Relaxed point defects in LaBiO3 (R3c)

Each is one defect in a periodic cell, named by the atoms that it adds and removes. Nearby atoms may have rearranged, and its site needn't be the most stable one. Unless it was free, the lattice is the bulk crystal's, which may come from another functional.

One Bi vacancy (Bi11La12O36, net moment 1 μB), relaxed in r2SCAN:
59
Lattice="3.1715 -1.8311 9.8322 0 10.9864 -14.7483 -9.5145 5.4932 0" pbc="T T T"
O -5.318 13.276 -10.41
O -7.918 14.479 -10.364
O -2.294 10.528 -10.139
La 0.012 7.392 -9.833
Bi -3.203 9.102 -8.824
O -4.12 11.471 -7.982
O -7.847 12.659 -7.972
O -0.758 8.636 -7.931
La -0.044 10.987 -7.71
La -6.365 10.896 -7.428
Bi 0.277 7.55 -6.385
O -5.337 9.178 -5.875
O 1.149 9.456 -5.789
O -1.576 10.722 -5.746
O -7.933 10.817 -5.561
O -2.361 7.008 -5.47
O -5.586 12.497 -5.513
La -3.17 9.174 -4.944
Bi -6.471 11.097 -4.054
Bi -3.059 5.602 -3.966
O 2.163 7.399 -3.286
O -7.923 9.13 -3.123
O -3.783 10.765 -3.101
O -0.835 5.282 -3.038
O -4.014 7.91 -3.048
O -1.313 9.26 -2.902
La -6.335 7.404 -2.592
La 0.084 7.404 -2.25
Bi -0.071 3.649 -1.728
Bi -3.104 9.349 -1.62
O -2.517 3.326 -0.871
O -5.414 6.006 -0.745
O -8 7.216 -0.655
O -5.632 8.862 -0.656
O 0.831 5.849 -0.435
O -1.709 7.324 -0.402
La -3.184 5.502 -0.1
La 0.043 0.041 0.362
Bi -3.198 1.975 0.658
Bi -6.312 7.345 0.698
O -1.213 1.78 1.627
O -4.103 3.757 1.575
O -4.419 7.064 1.658
O -1.571 5.245 1.754
O -7.338 5.852 1.753
O 2.404 3.403 1.868
La 0.09 3.552 2.526
La -6.341 3.786 2.526
Bi -2.979 5.378 3.354
O 0.746 2.312 4.449
O -1.754 3.837 4.364
O -5.522 5.134 4.413
La -6.437 7.296 4.709
La -3.043 1.77 4.852
Bi -6.263 3.639 5.809
O 2.209 0.51 6.611
O -1.526 1.793 6.739
O -3.877 3.357 6.725
Bi -3.221 1.892 8.154

One O vacancy (Bi12La12O35, charge +2), loosely relaxed in r2SCAN:
59
Lattice="-3.1715 1.8311 -9.8322 -6.343 -7.3243 -4.9161 -9.5145 5.4932 0" pbc="T T T"
Bi -12.679 -3.616 -13.96
O -13.586 -1.514 -13.008
O -17.437 -0.036 -12.993
La -9.445 -1.667 -12.323
Bi -12.727 -0.06 -11.512
O -8.638 -3.264 -10.582
O -11.2 -1.999 -10.584
O -15.135 -0.339 -10.599
O -8.787 -0.333 -10.542
O -14.361 3.639 -10.501
O -11.821 5.064 -10.496
O -11.861 2.156 -10.421
La -15.861 1.865 -9.957
La -9.54 1.821 -9.863
Bi -9.545 -1.915 -9.067
Bi -15.809 -1.789 -9.075
Bi -12.717 3.573 -9.014
O -7.226 -5.064 -8.101
O -11 -3.706 -8.065
O -7.153 -2.156 -8.084
O -4.126 0.654 -8.076
O -14.137 1.76 -8.081
O -13.592 -2.168 -8.022
O -10.374 0.369 -8.006
O -7.81 1.855 -8.017
O -10.362 3.29 -8.021
La -9.524 5.466 -7.526
La -9.463 -5.474 -7.431
La -12.668 -0.003 -7.406
La -6.368 0.019 -7.448
Bi -6.343 -3.646 -6.629
Bi -9.513 1.829 -6.566
Bi -3.055 1.612 -6.463
O -11.337 5.469 -5.675
O -8.702 -3.974 -5.584
O -5.411 -1.429 -5.597
O -8.01 -0.029 -5.574
O -5.504 1.48 -5.57
O -8.668 4.1 -5.629
O -11.854 -1.478 -5.545
O -14.438 -0.045 -5.521
O -11.893 1.438 -5.542
La -9.511 -1.808 -5.001
La -6.375 3.624 -4.998
La -12.697 3.596 -4.932
Bi -12.711 -0.037 -4.098
Bi -6.314 0.021 -4.133
O -4.016 -3.221 -3.053
O -7.853 -1.884 -3.115
O -10.341 -0.392 -3.105
O -3.92 -0.308 -3.102
O -7.226 2.196 -3.131
O -10.934 3.658 -3.067
La -9.518 1.789 -2.519
Bi -6.343 3.652 -1.693
Bi -3.095 -1.759 -1.633
O -2.175 0.459 -0.668
O -4.811 1.814 -0.544
La -9.434 5.348 -0.207

One O vacancy (Bi12La12O35), loosely relaxed in r2SCAN:
59
Lattice="-3.1715 1.8311 -9.8322 -6.343 -7.3243 -4.9161 -9.5145 5.4932 0" pbc="T T T"
Bi -12.705 -3.648 -13.968
O -13.605 -1.469 -12.967
O -17.394 -0.033 -13.031
La -9.495 -1.722 -12.31
Bi -9.689 -5.27 -11.598
Bi -12.746 -0.037 -11.484
O -8.626 -3.196 -10.524
O -11.185 -1.87 -10.51
O -15.078 -0.358 -10.524
O -8.748 -0.322 -10.503
O -11.842 2.181 -10.463
O -14.382 3.584 -10.485
O -11.847 5.073 -10.506
La -12.646 -3.657 -9.917
La -15.891 1.804 -9.911
La -9.546 1.839 -9.895
Bi -9.518 -1.819 -9.017
Bi -12.737 3.628 -9.01
O -4.126 0.405 -8.168
O -7.17 -2.172 -8.057
O -14.171 1.774 -8.056
O -7.832 1.788 -8.054
O -10.3 3.314 -8.058
O -7.211 -5.089 -8.044
O -10.952 -3.73 -8.049
O -13.418 -2.18 -8.029
O -10.401 0.396 -8.026
La -9.463 -5.506 -7.474
La -6.349 -0.004 -7.47
La -9.593 5.516 -7.455
La -12.68 0.013 -7.421
Bi -12.643 -3.682 -6.602
Bi -6.343 -3.664 -6.591
Bi -9.502 1.858 -6.586
O -8.706 -3.986 -5.568
O -11.826 -1.419 -5.551
O -5.455 -1.418 -5.603
O -14.433 -0.034 -5.561
O -8.059 -0.047 -5.552
O -11.923 1.493 -5.571
O -5.617 1.493 -5.621
O -8.529 4.036 -5.594
O -11.059 5.215 -5.574
La -9.536 -1.826 -4.965
La -12.686 3.687 -4.973
Bi -6.353 0.017 -4.153
Bi -12.733 0 -4.114
Bi -9.463 5.431 -4.149
O -4.07 -3.22 -3.076
O -7.849 -1.872 -3.105
O -10.357 -0.374 -3.091
O -3.923 -0.34 -3.099
O -7.207 2.203 -3.107
O -10.956 3.594 -3.049
La -9.506 1.781 -2.513
Bi -3.132 -1.817 -1.641
O -2.214 0.44 -0.651
O -4.83 1.768 -0.653
La -9.47 5.369 -0.132

One O vacancy (Bi12La12O35, charge -2), loosely relaxed in r2SCAN:
59
Lattice="-3.1715 1.8311 -9.8322 -6.343 -7.3243 -4.9161 -9.5145 5.4932 0" pbc="T T T"
Bi -11.664 -3.658 -13.489
O -17.402 -0.116 -13.03
O -13.589 -1.398 -12.816
La -9.393 -1.566 -12.258
Bi -9.673 -5.4 -11.628
Bi -12.75 -0.013 -11.36
Bi -6.23 0.042 -11.395
O -8.62 -3.223 -10.576
O -11.153 -1.928 -10.569
O -15.153 -0.359 -10.567
O -11.804 2.185 -10.46
O -14.354 3.642 -10.524
O -11.734 4.994 -10.538
O -8.688 -0.313 -10.425
La -15.853 1.832 -9.991
La -9.481 1.842 -9.835
Bi -15.868 -1.821 -9.065
Bi -9.552 -1.954 -8.994
Bi -12.734 3.527 -8.991
O -11.02 -3.779 -8.276
O -7.265 -5.061 -8.158
O -13.496 -2.126 -8.225
O -7.012 -2.09 -8.186
O -14.104 1.741 -8.236
O -4.11 0.372 -8.145
O -10.51 0.284 -7.95
O -10.391 3.237 -7.983
O -8.019 1.614 -7.943
La -9.531 5.419 -7.463
La -12.773 -0.036 -7.433
La -6.382 0.078 -7.427
La -9.562 -5.463 -7.292
Bi -6.558 -3.597 -6.667
Bi -9.628 1.741 -6.525
O -8.758 -3.433 -6.308
O -14.383 -0.173 -5.608
O -5.571 1.434 -5.562
O -8.677 4.04 -5.61
O -11.184 5.321 -5.6
O -5.514 -1.463 -5.483
O -11.796 -1.421 -5.475
O -12.022 1.511 -5.508
O -8.072 -0.047 -5.437
La -6.398 3.667 -5.139
La -3.201 -1.783 -4.916
La -9.552 -1.873 -4.835
Bi -12.748 -0.047 -4.107
Bi -6.365 0.048 -4.068
O -7.307 2.254 -3.265
O -3.943 -3.201 -2.958
O -7.86 -1.76 -2.956
O -3.874 -0.356 -3.05
O -10.911 3.651 -3
O -10.451 -0.344 -2.937
La -9.521 1.776 -2.513
Bi -6.316 3.53 -1.794
O -5.184 1.76 -1.013
O -2.031 0.565 -0.573
La -9.341 5.278 -0.215

One O vacancy (Bi12La12O35, charge -4), loosely relaxed in r2SCAN:
59
Lattice="-3.1715 1.8311 -9.8322 -6.343 -7.3243 -4.9161 -9.5145 5.4932 0" pbc="T T T"
Bi -11.489 -3.791 -13.265
O -13.734 -1.279 -12.858
O -17.339 -0.005 -12.93
La -9.481 -1.525 -12.122
Bi -9.63 -5.351 -11.528
Bi -12.808 0.035 -11.355
O -8.67 -3.164 -10.509
O -15.19 -0.369 -10.463
O -11.766 2.129 -10.468
O -14.323 3.655 -10.547
O -11.736 4.978 -10.504
O -8.68 -0.292 -10.274
O -11.227 -1.652 -10.212
La -12.684 -3.577 -10
La -15.88 1.851 -9.988
La -9.472 1.845 -9.745
Bi -12.738 3.536 -8.993
Bi -9.522 -1.85 -8.84
O -14.136 1.722 -8.257
O -7.296 -4.962 -8.199
O -10.984 -3.785 -8.196
O -6.963 -2.039 -8.17
O -13.544 -2.222 -8.073
O -3.987 0.191 -8.002
O -10.463 0.291 -7.861
O -10.403 3.265 -7.937
O -8.037 1.683 -7.83
La -12.767 -0.079 -7.505
La -6.342 0.16 -7.421
La -9.561 5.463 -7.404
Bi -6.525 -3.562 -6.66
Bi -9.645 1.789 -6.431
O -8.709 -3.439 -6.22
O -14.399 -0.205 -5.673
O -12.141 1.518 -5.711
O -5.623 -1.404 -5.581
O -8.628 4.055 -5.561
O -11.183 5.29 -5.579
O -11.788 -1.372 -5.539
O -5.586 1.462 -5.514
O -8.131 0.026 -5.36
La -3.309 -1.801 -5.124
La -9.585 -1.841 -4.825
Bi -12.813 0.052 -4.182
Bi -9.611 5.454 -4.089
Bi -6.345 0.072 -4.049
O -11.017 3.298 -3.361
O -3.91 -0.35 -3.258
O -4.178 -3.218 -3.234
O -7.23 2.231 -3.221
O -7.928 -1.762 -2.92
O -10.467 -0.288 -2.942
La -9.445 1.743 -2.522
La -3.119 1.801 -2.283
Bi -2.972 -1.781 -1.82
Bi -6.255 3.513 -1.745
O -1.637 0 -1.572
O -5.118 1.646 -1.019
La -9.371 5.288 -0.15

One O vacancy (Bi12La12O35, charge -3, atomic moments summing to 0.8 μB), loosely relaxed in r2SCAN:
59
Lattice="-3.1715 1.8311 -9.8322 -6.343 -7.3243 -4.9161 -9.5145 5.4932 0" pbc="T T T"
Bi -11.559 -3.725 -13.325
O -17.388 -0.041 -12.973
O -13.669 -1.341 -12.847
La -9.445 -1.544 -12.171
Bi -9.636 -5.38 -11.546
Bi -12.79 0.011 -11.369
O -8.648 -3.191 -10.532
O -15.188 -0.368 -10.509
O -14.326 3.652 -10.534
O -11.742 4.995 -10.524
O -8.697 -0.299 -10.356
O -11.792 2.158 -10.439
O -11.214 -1.754 -10.329
La -12.718 -3.614 -10.007
La -15.862 1.847 -9.981
La -9.475 1.84 -9.787
Bi -12.74 3.526 -8.997
Bi -9.543 -1.898 -8.897
O -14.098 1.736 -8.251
O -7.275 -5.003 -8.165
O -11.004 -3.765 -8.218
O -6.972 -2.07 -8.181
O -13.57 -2.191 -8.119
O -4.079 0.375 -8.085
O -10.393 3.253 -7.965
O -10.47 0.274 -7.893
O -8.019 1.659 -7.894
La -12.766 -0.07 -7.477
La -6.372 0.112 -7.424
La -9.553 5.45 -7.449
Bi -6.542 -3.572 -6.649
Bi -9.631 1.765 -6.48
O -8.727 -3.424 -6.25
O -14.398 -0.158 -5.652
O -5.577 -1.407 -5.583
O -12.062 1.5 -5.643
O -8.656 4.065 -5.584
O -11.195 5.301 -5.627
O -11.821 -1.406 -5.516
O -5.584 1.459 -5.528
O -8.11 -0.001 -5.403
La -3.279 -1.815 -5.056
La -9.594 -1.836 -4.84
Bi -12.804 0.039 -4.152
Bi -6.35 0.06 -4.068
Bi -9.587 5.467 -4.143
O -4.147 -3.235 -3.225
O -3.893 -0.343 -3.214
O -7.26 2.227 -3.234
O -10.988 3.43 -3.242
O -7.915 -1.782 -2.945
O -10.461 -0.308 -2.944
La -9.481 1.752 -2.524
La -3.163 1.821 -2.318
Bi -6.289 3.517 -1.754
Bi -3.026 -1.769 -1.731
O -1.929 0.098 -1.112
O -5.146 1.695 -1.014
La -9.347 5.297 -0.198

One O vacancy (Bi12La12O35, charge -1, atomic moments summing to 0.7 μB), loosely relaxed in r2SCAN:
59
Lattice="-3.1715 1.8311 -9.8322 -6.343 -7.3243 -4.9161 -9.5145 5.4932 0" pbc="T T T"
Bi -12.433 -3.488 -13.874
O -17.379 -0.069 -12.967
O -13.522 -1.427 -12.92
La -9.493 -1.761 -12.306
Bi -9.635 -5.317 -11.515
Bi -12.676 0 -11.442
O -8.62 -3.236 -10.516
O -11.152 -1.835 -10.526
O -15.087 -0.353 -10.518
O -8.709 -0.351 -10.498
O -11.785 2.18 -10.48
O -14.371 3.563 -10.456
O -11.847 5.06 -10.484
La -12.644 -3.626 -9.994
La -15.884 1.796 -9.884
La -9.473 1.835 -9.88
Bi -9.525 -1.826 -9
Bi -12.696 3.611 -9.008
O -10.976 -3.703 -8.164
O -13.434 -2.1 -8.183
O -4.089 0.333 -8.109
O -10.271 3.293 -8.066
O -7.228 -5.091 -8.04
O -7.161 -2.176 -8.023
O -7.843 1.697 -7.972
O -14.193 1.763 -7.996
O -10.412 0.323 -7.948
La -9.526 5.486 -7.475
La -12.698 -0.021 -7.377
La -6.328 -0.016 -7.418
Bi -6.389 -3.688 -6.575
Bi -9.491 1.839 -6.565
O -8.846 -3.905 -5.69
O -8.525 4.059 -5.665
O -5.572 1.479 -5.58
O -11.047 5.184 -5.629
O -11.844 -1.415 -5.491
O -5.487 -1.429 -5.531
O -14.456 -0.064 -5.496
O -8.048 -0.022 -5.496
O -11.961 1.478 -5.514
La -12.677 3.681 -4.982
La -9.563 -1.76 -4.94
Bi -9.428 5.43 -4.167
Bi -12.748 -0.006 -4.065
Bi -6.342 0.036 -4.094
O -7.328 2.311 -3.255
O -7.818 -1.847 -3.078
O -10.352 -0.363 -3.061
O -3.895 -0.391 -3.128
O -10.973 3.553 -3.063
O -4.068 -3.241 -3.049
La -9.528 1.782 -2.508
La -3.197 1.796 -2.547
Bi -6.304 3.529 -1.762
Bi -3.136 -1.828 -1.645
O -5.202 1.659 -1.184
O -2.174 0.486 -0.657
La -9.487 5.352 -0.064

One O vacancy (Bi12La12O35, charge +1, atomic moments summing to 0.6 μB), loosely relaxed in r2SCAN:
59
Lattice="-3.1715 1.8311 -9.8322 -6.343 -7.3243 -4.9161 -9.5145 5.4932 0" pbc="T T T"
Bi -12.693 -3.634 -13.959
O -13.59 -1.487 -12.985
O -17.397 -0.057 -13.017
La -9.479 -1.728 -12.307
Bi -12.728 -0.042 -11.499
O -15.076 -0.337 -10.557
O -8.623 -3.248 -10.521
O -11.199 -1.943 -10.534
O -8.767 -0.344 -10.521
O -11.84 2.174 -10.454
O -14.373 3.616 -10.5
O -11.844 5.078 -10.509
La -15.865 1.836 -9.929
La -9.543 1.821 -9.877
Bi -15.856 -1.815 -9.081
Bi -9.534 -1.871 -9.03
Bi -12.721 3.603 -9.023
O -7.218 -5.076 -8.065
O -10.979 -3.726 -8.054
O -7.163 -2.164 -8.059
O -4.109 0.464 -8.113
O -14.158 1.772 -8.064
O -13.487 -2.182 -8.022
O -10.393 0.381 -8.02
O -7.827 1.817 -8.031
O -10.338 3.303 -8.028
La -6.366 0.001 -7.454
La -9.549 5.492 -7.481
La -9.468 -5.491 -7.45
La -12.68 0.002 -7.421
Bi -6.337 -3.655 -6.604
Bi -9.517 1.84 -6.573
Bi -3.227 1.847 -6.605
O -8.709 -3.986 -5.575
O -11.829 -1.437 -5.555
O -5.427 -1.424 -5.598
O -8.027 -0.04 -5.565
O -11.917 1.481 -5.562
O -5.543 1.486 -5.596
O -8.635 4.067 -5.603
O -11.221 5.465 -5.605
O -14.43 -0.045 -5.543
La -9.519 -1.817 -4.979
La -6.36 3.646 -4.996
La -12.681 3.67 -4.966
Bi -12.712 -0.007 -4.113
Bi -6.333 0.011 -4.138
O -4.059 -3.216 -3.081
O -7.833 -1.891 -3.116
O -10.333 -0.377 -3.104
O -3.932 -0.324 -3.101
O -7.214 2.199 -3.119
O -10.958 3.629 -3.082
La -9.508 1.795 -2.52
Bi -3.124 -1.798 -1.65
Bi -6.325 3.652 -1.685
O -2.195 0.442 -0.648
O -4.817 1.78 -0.59
La -9.452 5.361 -0.163

Bi in place of one La atom (Bi13La11O36, charge +2), loosely relaxed in r2SCAN:
60
Lattice="-3.1715 1.8311 -9.8322 -6.343 -7.3243 -4.9161 -9.5145 5.4932 0" pbc="T T T"
Bi -12.573 -3.593 -13.942
O -10.126 -4.033 -13.029
O -13.514 -1.51 -12.964
O -17.446 -0.188 -13.025
La -9.457 -1.767 -12.362
Bi -12.691 -0.048 -11.535
O -11.227 -1.896 -10.552
O -8.661 -3.295 -10.509
O -15.078 -0.366 -10.541
O -8.723 -0.347 -10.48
O -11.754 2.428 -10.52
O -14.377 3.617 -10.543
La -15.864 1.83 -9.952
La -9.484 1.85 -9.882
Bi -3.16 1.822 -9.627
Bi -9.554 -1.834 -9.059
Bi -12.764 3.657 -9.048
O -7.231 -5.046 -8.121
O -13.44 -2.185 -8.088
O -10.428 0.399 -8.057
O -4.121 0.561 -8.103
O -14.123 1.811 -8.123
O -11.021 -3.741 -8.02
O -7.163 -2.179 -8
O -10.353 3.315 -8.025
O -7.861 1.823 -7.947
La -9.489 -5.475 -7.469
La -12.694 -0.02 -7.498
La -6.407 0.013 -7.405
La -9.507 5.43 -7.427
Bi -6.359 -3.691 -6.627
Bi -12.72 -3.609 -6.621
Bi -9.553 1.842 -6.571
Bi -3.175 1.831 -6.445
O -8.641 -3.988 -5.59
O -11.784 -1.472 -5.613
O -5.473 -1.411 -5.558
O -14.555 -0.392 -5.577
O -12.13 1.386 -5.601
O -5.476 1.493 -5.567
O -8.684 4.034 -5.573
O -11.245 5.476 -5.579
O -8.022 0.02 -5.533
La -9.47 -1.801 -5.03
La -12.712 3.638 -4.98
La -6.387 3.648 -5.012
Bi -12.668 -0.111 -4.132
Bi -6.311 0.023 -4.088
Bi -9.555 5.498 -4.101
O -10.393 -0.366 -3.175
O -11.003 3.56 -3.205
O -4.011 -3.264 -3.052
O -7.838 -1.858 -3.147
O -3.913 -0.325 -3.116
O -7.274 2.261 -3.14
La -9.531 1.816 -2.589
Bi -3.078 -1.825 -1.674
O -1.884 0.411 -0.663
O -8.893 3.649 -0.67
O -4.654 1.658 -0.634

Bi in place of one La atom (Bi13La11O36), loosely relaxed in r2SCAN:
60
Lattice="-3.1715 1.8311 -9.8322 -6.343 -7.3243 -4.9161 -9.5145 5.4932 0" pbc="T T T"
Bi -9.515 -5.476 -14.677
O -10.231 -4.017 -13.04
O -13.586 -1.403 -12.967
O -17.394 -0.088 -13.026
La -9.484 -1.812 -12.392
Bi -9.507 -5.478 -11.49
Bi -12.675 0.002 -11.523
O -8.615 -3.284 -10.536
O -11.189 -1.915 -10.544
O -8.716 -0.352 -10.512
O -15.08 -0.32 -10.536
O -11.787 2.235 -10.474
O -14.346 3.63 -10.493
O -11.823 5.13 -10.463
La -12.69 -3.657 -9.901
La -9.503 1.824 -9.905
La -15.836 1.857 -9.91
Bi -9.511 -1.849 -9.07
Bi -15.863 -1.799 -9.046
Bi -12.651 3.675 -9.043
Bi -6.346 3.661 -9.044
O -7.245 -5.08 -8.059
O -11.001 -3.723 -8.056
O -13.48 -2.156 -8.055
O -7.143 -2.164 -8.061
O -4.063 0.489 -8.121
O -7.829 1.758 -8.057
O -10.398 0.388 -8.033
O -14.184 1.749 -8.048
O -10.302 3.316 -8.03
La -6.342 -0.003 -7.481
La -9.511 5.491 -7.456
La -9.515 -5.48 -7.431
La -12.685 0.001 -7.43
Bi -6.342 -3.688 -6.594
Bi -12.706 -3.641 -6.583
Bi -9.505 1.822 -6.587
O -8.735 -4.007 -5.579
O -11.801 -1.418 -5.573
O -5.417 -1.407 -5.617
O -8.009 -0.057 -5.607
O -11.862 1.49 -5.566
O -5.532 1.502 -5.615
O -8.629 4.082 -5.589
O -11.222 5.477 -5.601
O -14.365 0.033 -5.539
La -9.511 -1.82 -5.002
La -12.67 3.667 -4.985
Bi -6.326 0.012 -4.16
Bi -12.685 0.027 -4.122
O -4.04 -3.243 -3.129
O -7.812 -1.891 -3.148
O -10.257 -0.319 -3.13
O -3.955 -0.327 -3.124
O -7.23 2.237 -3.128
O -10.984 3.629 -3.141
La -9.504 1.855 -2.52
Bi -3.129 -1.795 -1.668
O -2.316 0.384 -0.633
O -4.864 1.791 -0.638

Bi in place of one La atom (Bi13La11O36, charge -2), loosely relaxed in r2SCAN:
60
Lattice="-3.1715 1.8311 -9.8322 -6.343 -7.3243 -4.9161 -9.5145 5.4932 0" pbc="T T T"
O -13.531 -1.385 -12.938
O -10.947 -3.777 -12.492
O -16.774 0.509 -12.46
La -9.563 -1.821 -12.278
La -15.773 -1.711 -12.288
Bi -12.619 0.092 -11.439
O -11.651 2.185 -10.681
O -8.654 -0.341 -10.477
O -14.387 3.473 -10.547
O -8.747 -3.211 -10.414
O -11.208 -1.655 -10.371
O -14.909 -0.415 -10.361
O -11.947 5.122 -10.42
La -12.509 -3.668 -10.082
La -15.98 1.688 -10.045
La -9.451 1.842 -9.925
Bi -9.495 -1.766 -8.967
Bi -12.739 3.556 -9.034
Bi -6.405 3.685 -9.049
O -7.281 -5.133 -8.128
O -10.976 -3.71 -8.124
O -13.405 -2.146 -8.133
O -10.429 0.51 -8.076
O -14.247 1.705 -8.114
O -10.205 3.43 -8.09
O -7.154 -2.184 -8.039
O -7.794 1.781 -8.015
O -4.016 -0.298 -7.622
La -12.678 0.024 -7.483
La -6.378 -0.048 -7.33
Bi -3.163 1.826 -7.081
Bi -12.654 -3.652 -6.69
Bi -6.387 -3.717 -6.651
Bi -9.581 1.954 -6.604
O -11.977 1.729 -5.839
O -8.748 -4 -5.646
O -11.732 -1.339 -5.638
O -8.487 4.056 -5.644
O -11.074 5.422 -5.606
O -14.369 -0.049 -5.479
O -8.055 -0.031 -5.5
O -5.525 1.381 -5.517
O -5.648 -1.548 -5.424
La -3.25 -1.651 -5.165
La -9.514 -1.827 -4.96
Bi -12.617 0.153 -4.134
Bi -9.406 5.4 -4.091
Bi -6.387 -0.001 -4.042
O -11.022 3.469 -3.262
O -3.918 -0.375 -3.154
O -10.262 -0.312 -3.151
O -7.244 2.324 -3.212
O -4.115 -3.298 -3.118
O -7.807 -1.894 -3.086
La -9.474 1.823 -2.553
La -3.185 1.809 -2.599
Bi -3.122 -1.917 -1.76
O -4.916 1.743 -0.888
O -2.253 0.394 -0.572
Bi -9.502 5.482 -0.417

Bi in place of one La atom (Bi13La11O36, charge -4), loosely relaxed in r2SCAN:
60
Lattice="-3.1715 1.8311 -9.8322 -6.343 -7.3243 -4.9161 -9.5145 5.4932 0" pbc="T T T"
O -13.626 -1.372 -13.045
O -10.762 -3.844 -12.623
La -9.484 -1.865 -12.315
La -15.799 -1.631 -12.346
O -16.751 0.83 -12.28
Bi -9.439 -5.533 -12.067
Bi -12.588 0.057 -11.485
O -11.592 2.015 -10.757
O -8.615 -0.31 -10.562
O -11.197 -1.708 -10.459
O -14.394 3.351 -10.502
O -8.776 -3.183 -10.38
O -14.958 -0.415 -10.387
O -11.973 4.761 -10.444
La -6.516 -3.815 -9.991
La -12.537 -3.7 -10.025
La -9.4 1.853 -9.95
Bi -9.58 -1.809 -8.963
Bi -12.767 3.404 -8.99
Bi -6.453 3.612 -9.042
O -10.877 -3.636 -8.21
O -13.327 -2.061 -8.244
O -7.371 -5.21 -8.091
O -10.471 0.632 -8.128
O -14.366 1.613 -8.061
O -10.17 3.489 -8.083
O -7.794 1.746 -7.996
O -7.261 -2.245 -7.919
O -4.035 -0.475 -7.608
La -12.665 0.084 -7.457
La -6.395 -0.126 -7.322
Bi -6.481 -3.839 -6.574
Bi -12.723 -3.437 -6.594
Bi -9.594 2.023 -6.606
O -11.932 1.836 -5.87
O -11.637 -1.338 -5.805
O -8.777 -4.095 -5.662
O -8.501 4.098 -5.682
O -11.087 5.476 -5.607
O -8.076 -0.055 -5.529
O -5.55 1.32 -5.497
O -5.7 -1.572 -5.375
O -14.278 0.159 -5.391
Bi -15.195 -2.064 -5.215
La -3.286 -1.615 -5.18
La -9.515 -1.88 -5.022
Bi -12.597 0.301 -4.05
Bi -9.428 5.397 -4.096
Bi -6.473 -0.034 -4.029
O -11.015 3.512 -3.275
O -4.056 -3.318 -3.2
O -7.81 -2.014 -3.156
O -4.021 -0.421 -3.169
O -10.158 -0.348 -3.21
O -7.292 2.417 -3.245
La -9.47 1.8 -2.559
La -3.3 1.793 -2.574
Bi -3.125 -1.823 -1.707
O -5.012 1.933 -0.753
O -2.818 0.271 -0.681

Bi in place of one La atom (Bi13La11O36, charge -3, atomic moments summing to 0.7 μB), loosely relaxed in r2SCAN:
60
Lattice="-3.1715 1.8311 -9.8322 -6.343 -7.3243 -4.9161 -9.5145 5.4932 0" pbc="T T T"
O -13.592 -1.387 -12.99
O -10.792 -3.839 -12.647
La -9.515 -1.861 -12.315
La -15.789 -1.657 -12.306
O -16.74 0.714 -12.321
Bi -9.449 -5.525 -11.996
Bi -12.596 0.062 -11.466
O -11.621 2.076 -10.729
O -8.66 -0.34 -10.501
O -14.395 3.402 -10.511
O -8.784 -3.219 -10.384
O -11.207 -1.716 -10.436
O -14.927 -0.418 -10.374
O -11.969 4.893 -10.422
La -12.552 -3.684 -10.059
La -16.01 1.678 -10.021
La -9.433 1.857 -9.94
Bi -6.403 3.615 -9.097
Bi -9.542 -1.767 -8.985
Bi -12.76 3.451 -8.997
O -13.37 -2.098 -8.219
O -7.326 -5.187 -8.118
O -10.987 -3.684 -8.129
O -10.467 0.57 -8.108
O -14.313 1.644 -8.08
O -10.18 3.464 -8.09
O -7.209 -2.211 -7.996
O -7.791 1.755 -8.023
O -4.015 -0.416 -7.605
La -12.679 0.046 -7.449
La -6.38 -0.091 -7.333
Bi -12.677 -3.573 -6.682
Bi -6.456 -3.78 -6.618
Bi -9.583 1.981 -6.615
O -11.939 1.795 -5.844
O -8.776 -4.043 -5.684
O -11.713 -1.353 -5.713
O -8.513 4.08 -5.673
O -11.096 5.464 -5.6
O -8.078 -0.064 -5.534
O -5.558 1.356 -5.512
O -5.682 -1.568 -5.404
O -14.329 0.121 -5.39
Bi -15.409 -1.983 -5.247
La -3.279 -1.63 -5.166
La -9.543 -1.863 -4.99
Bi -12.596 0.271 -4.078
Bi -9.419 5.417 -4.091
Bi -6.451 -0.03 -4.047
O -4.073 -3.323 -3.154
O -4.006 -0.414 -3.158
O -10.203 -0.334 -3.174
O -7.287 2.374 -3.237
O -11.019 3.511 -3.244
O -7.809 -1.973 -3.13
La -3.248 1.785 -2.604
La -9.484 1.806 -2.531
Bi -3.104 -1.844 -1.722
O -4.992 1.861 -0.846
O -2.584 0.311 -0.709

Bi in place of one La atom (Bi13La11O36, charge -1, atomic moments summing to 0.7 μB), loosely relaxed in r2SCAN:
60
Lattice="-3.1715 1.8311 -9.8322 -6.343 -7.3243 -4.9161 -9.5145 5.4932 0" pbc="T T T"
Bi -12.652 -3.662 -13.967
O -10.446 -3.906 -12.901
O -13.541 -1.428 -12.911
O -17.14 0.088 -12.813
La -15.82 -1.807 -12.267
La -9.509 -1.809 -12.348
Bi -9.503 -5.479 -11.664
Bi -12.65 0.024 -11.467
O -8.639 -3.23 -10.488
O -11.199 -1.819 -10.473
O -8.687 -0.325 -10.482
O -11.751 2.253 -10.536
O -14.37 3.59 -10.518
O -11.879 5.153 -10.514
O -14.972 -0.361 -10.413
La -12.656 -3.655 -9.937
La -15.87 1.796 -9.948
La -9.491 1.854 -9.897
Bi -12.701 3.704 -9.053
Bi -9.501 -1.809 -9.032
O -7.263 -5.076 -8.096
O -10.994 -3.719 -8.069
O -13.442 -2.16 -8.079
O -7.139 -2.166 -8.059
O -10.411 0.431 -8.058
O -14.195 1.774 -8.075
O -4.062 0.255 -8
O -7.82 1.788 -8.022
O -10.286 3.356 -8.025
La -12.683 0.025 -7.475
La -6.353 -0.005 -7.429
Bi -6.357 -3.675 -6.621
Bi -12.68 -3.641 -6.611
Bi -9.537 1.858 -6.578
O -11.919 1.537 -5.662
O -8.729 -3.997 -5.607
O -5.49 -1.458 -5.556
O -11.773 -1.409 -5.608
O -8.041 -0.06 -5.556
O -14.376 -0.025 -5.594
O -5.562 1.47 -5.575
O -8.607 4.021 -5.544
O -11.185 5.453 -5.546
Bi -15.862 -1.824 -5.293
La -9.516 -1.83 -4.963
La -12.687 3.7 -5.021
Bi -12.702 0.007 -4.144
Bi -6.343 0.002 -4.118
Bi -9.497 5.48 -4.032
O -11.002 3.552 -3.185
O -4.058 -3.268 -3.125
O -7.813 -1.878 -3.117
O -3.957 -0.351 -3.129
O -10.303 -0.34 -3.118
O -7.224 2.255 -3.144
La -3.185 1.825 -2.557
La -9.493 1.823 -2.55
Bi -3.139 -1.852 -1.696
O -2.279 0.387 -0.667
O -4.854 1.768 -0.718
